Relaxed structures: P63/mmc BN(0001) on R-3 MgTiO3(0001)

4 cells of BN(0001) on 1 of MgTiO3(0001), with [1-210] along [1-210]; the film is strained by +0.8% and +0.8% in the plane and +0.5% along its normal. The learned potential PET-MAD placed the film on the substrate, for up to three pairs of terminations. DFT then relaxed up to 6 Å on each side of the interface, with the rest of the substrate held and the rest of the film rigid, and the same atoms of each slab alone.

The interface (24 B, 8 Mg, 24 N, 24 O and 8 Ti atoms), relaxed in r2SCAN+rVV10:
88
Lattice="5.0446 0 0 -2.5223 4.3688 0 0 0 50.4" pbc="T T F"
Mg 2.52 4.367 7.197
O 1.862 0.048 7.526
O 4.069 1.589 7.525
O 1.63 2.729 7.528
Ti -0.003 2.912 8.35
Ti 2.519 1.456 8.859
O 0.848 1.59 9.724
O -1.569 2.838 9.723
O 0.72 4.308 9.723
Mg 0 0.001 10.675
Mg 0 2.913 11.216
O 1.538 0.084 12.14
O 4.203 1.29 12.14
O 1.826 2.995 12.14
Ti 2.522 1.456 12.942
Ti 0 0 13.556
O 3.364 0.166 14.358
O 0.984 1.372 14.358
O 3.219 2.83 14.358
Mg 0 2.913 15.254
Mg 2.522 1.456 15.846
O -0.697 1.538 16.742
O 1.538 2.996 16.742
O -0.842 4.203 16.742
Ti 0 0 17.544
Ti 0 2.913 18.158
O 0.697 1.374 18.96
O -1.68 3.078 18.96
O 0.984 4.285 18.96
Mg 2.522 1.456 19.866
Mg 0 0 20.432
O 1.81 0.06 21.375
O 4.087 1.537 21.375
O 1.669 2.771 21.375
Ti 0 2.912 22.255
Ti 2.522 1.456 22.732
O 0.892 1.628 23.577
O -1.558 2.782 23.577
O 0.665 4.327 23.577
Mg 5.044 0 23.948
N 2.519 4.367 26.442
B 1.269 0.735 26.556
B 3.768 0.731 26.556
N 1.26 2.185 26.604
N 3.782 2.18 26.603
B -0.003 2.911 26.572
B 2.521 2.897 26.556
N -0.006 4.367 26.603
B 5.028 0 29.84
N 1.244 0.728 29.837
N 3.767 0.728 29.837
B 1.245 2.185 29.836
B 3.767 2.184 29.836
N -0.016 2.912 29.841
N 2.506 2.913 29.837
B -0.017 4.368 29.836
B 1.244 0.726 33.094
B 3.766 0.726 33.094
N 1.244 2.182 33.094
N 3.766 2.182 33.094
B -0.018 2.91 33.094
B 2.505 2.91 33.094
N -0.018 4.366 33.094
N 2.505 4.366 33.094
N 1.244 0.726 36.347
N 3.766 0.726 36.347
B 1.244 2.182 36.347
B 3.766 2.182 36.347
N -0.018 2.91 36.347
N 2.505 2.91 36.347
B -0.018 4.366 36.347
B 2.505 4.366 36.347
B 1.248 0.715 39.731
B 3.77 0.715 39.731
N 1.247 2.171 39.73
N 3.77 2.171 39.73
B -0.014 2.9 39.731
B 2.509 2.9 39.731
N -0.014 4.355 39.73
N 2.508 4.355 39.73
B 2.512 0.013 43.071
B 5.035 0.013 43.071
N 1.251 0.741 43.073
N 3.773 0.741 43.073
B 1.251 2.197 43.071
B 3.773 2.197 43.071
N -0.01 2.925 43.073
N 2.512 2.925 43.073

The strained slab of P63/mmc BN(0001) alone (24 B and 24 N atoms), relaxed in r2SCAN+rVV10:
48
Lattice="5.0446 0 0 -2.5223 4.3688 0 0 0 30.24" pbc="T T F"
N 2.518 0.004 6.767
N 5.04 0.004 6.767
B 1.257 0.733 6.768
B 3.779 0.733 6.768
N 1.256 2.189 6.767
N 3.779 2.189 6.767
B -0.005 2.917 6.768
B 2.518 2.917 6.768
N 1.239 0.726 10.115
N 3.761 0.726 10.115
B 1.239 2.182 10.116
B 3.761 2.182 10.115
N -0.023 2.91 10.115
N 2.5 2.91 10.115
B -0.022 4.367 10.115
B 2.5 4.367 10.115
N 2.503 0.002 13.495
N 5.025 0.002 13.495
B 1.241 0.73 13.495
B 3.764 0.73 13.495
N 1.241 2.187 13.495
N 3.764 2.187 13.495
B -0.02 2.915 13.495
B 2.503 2.915 13.495
B 2.503 0.002 16.748
B 5.025 0.002 16.748
N 1.241 0.73 16.748
N 3.764 0.73 16.748
B 1.241 2.187 16.748
B 3.764 2.187 16.748
N -0.02 2.915 16.748
N 2.503 2.915 16.748
B 1.245 0.72 20.131
B 3.768 0.72 20.131
N 1.245 2.176 20.131
N 3.767 2.176 20.131
B -0.016 2.904 20.131
B 2.507 2.904 20.131
N -0.016 4.36 20.131
N 2.506 4.36 20.131
B 2.51 0.017 23.471
B 5.033 0.017 23.471
N 1.249 0.745 23.473
N 3.771 0.745 23.473
B 1.249 2.202 23.471
B 3.771 2.202 23.471
N -0.012 2.93 23.473
N 2.51 2.93 23.473
